Relaxed structures: Zr4CP4

Films of Zr4CP4 with (100) faces were cut to different thicknesses. Each has the bulk's composition, and bare surfaces. Indices refer to the conventional cell of the ordered crystal (I4/mmm). The in-plane lattice was held at the bulk's, and all atoms relaxed.

The (100) surface of Zr4CP4 (I4/mmm), 4.6 Å film, relaxed in PBEsol:
18
Lattice="20.1817 0 0 0 4.5856 0 0 0 15.2929" pbc="T T F"
P 4.999 0 6.265
P 15.183 0 6.265
Zr 10.091 0 6.571
P 8.534 2.293 6.608
P 11.648 2.293 6.608
Zr 0 0 6.677
C 0 2.293 6.732
Zr 6.032 2.293 6.747
Zr 14.149 2.293 6.747
Zr 4.058 0 8.546
Zr 16.123 0 8.546
C 10.091 0 8.561
Zr 10.091 2.293 8.616
P 1.557 0 8.685
P 18.625 0 8.685
Zr 0 2.293 8.722
P 5.092 2.293 9.028
P 15.09 2.293 9.028

The (100) surface of Zr4CP4 (I4/mmm), 6.9 Å film, relaxed in PBEsol:
27
Lattice="20.1817 0 0 0 4.5856 0 0 0 17.5859" pbc="T T F"
P 4.922 0 6.271
P 15.26 0 6.271
Zr 6.043 2.293 6.459
Zr 14.138 2.293 6.459
C 0 2.293 6.647
P 8.534 2.293 6.566
P 11.648 2.293 6.566
Zr 0 0 6.721
Zr 10.091 0 6.705
P 1.588 0 8.793
Zr 4.255 0 8.793
C 10.091 0 8.793
Zr 15.927 0 8.793
P 18.594 0 8.793
Zr 0 2.293 8.793
P 5.358 2.293 8.793
Zr 10.091 2.293 8.793
P 14.823 2.293 8.793
Zr 0 0 10.865
Zr 10.091 0 10.881
C 0 2.293 10.939
P 8.534 2.293 11.02
P 11.648 2.293 11.02
Zr 6.043 2.293 11.127
Zr 14.138 2.293 11.127
P 4.922 0 11.315
P 15.26 0 11.315

The (100) surface of Zr4CP4 (I4/mmm), 9.2 Å film, relaxed in PBEsol:
36
Lattice="20.1817 0 0 0 4.5856 0 0 0 19.8788" pbc="T T F"
P 4.967 0 6.107
P 15.214 0 6.107
Zr 6.042 2.293 6.45
Zr 14.14 2.293 6.45
P 8.541 2.293 6.598
P 11.641 2.293 6.598
Zr 10.091 0 6.678
C 0 2.293 6.714
Zr 0 0 6.776
Zr 4.224 0 8.56
Zr 15.958 0 8.56
C 10.091 0 8.721
P 1.6 0 8.812
P 18.581 0 8.812
Zr 0 2.293 8.84
P 5.376 2.293 8.788
Zr 10.091 2.293 8.8
P 14.805 2.293 8.788
Zr 10.091 0 11.039
Zr 0 0 11.078
P 4.715 0 11.091
P 15.467 0 11.091
P 8.491 2.293 11.067
P 11.691 2.293 11.067
C 0 2.293 11.158
Zr 5.867 2.293 11.319
Zr 14.315 2.293 11.319
Zr 10.091 2.293 13.103
C 10.091 0 13.165
Zr 0 2.293 13.201
P 1.55 0 13.281
P 18.632 0 13.281
Zr 4.049 0 13.428
Zr 16.132 0 13.428
P 5.124 2.293 13.772
P 15.058 2.293 13.772
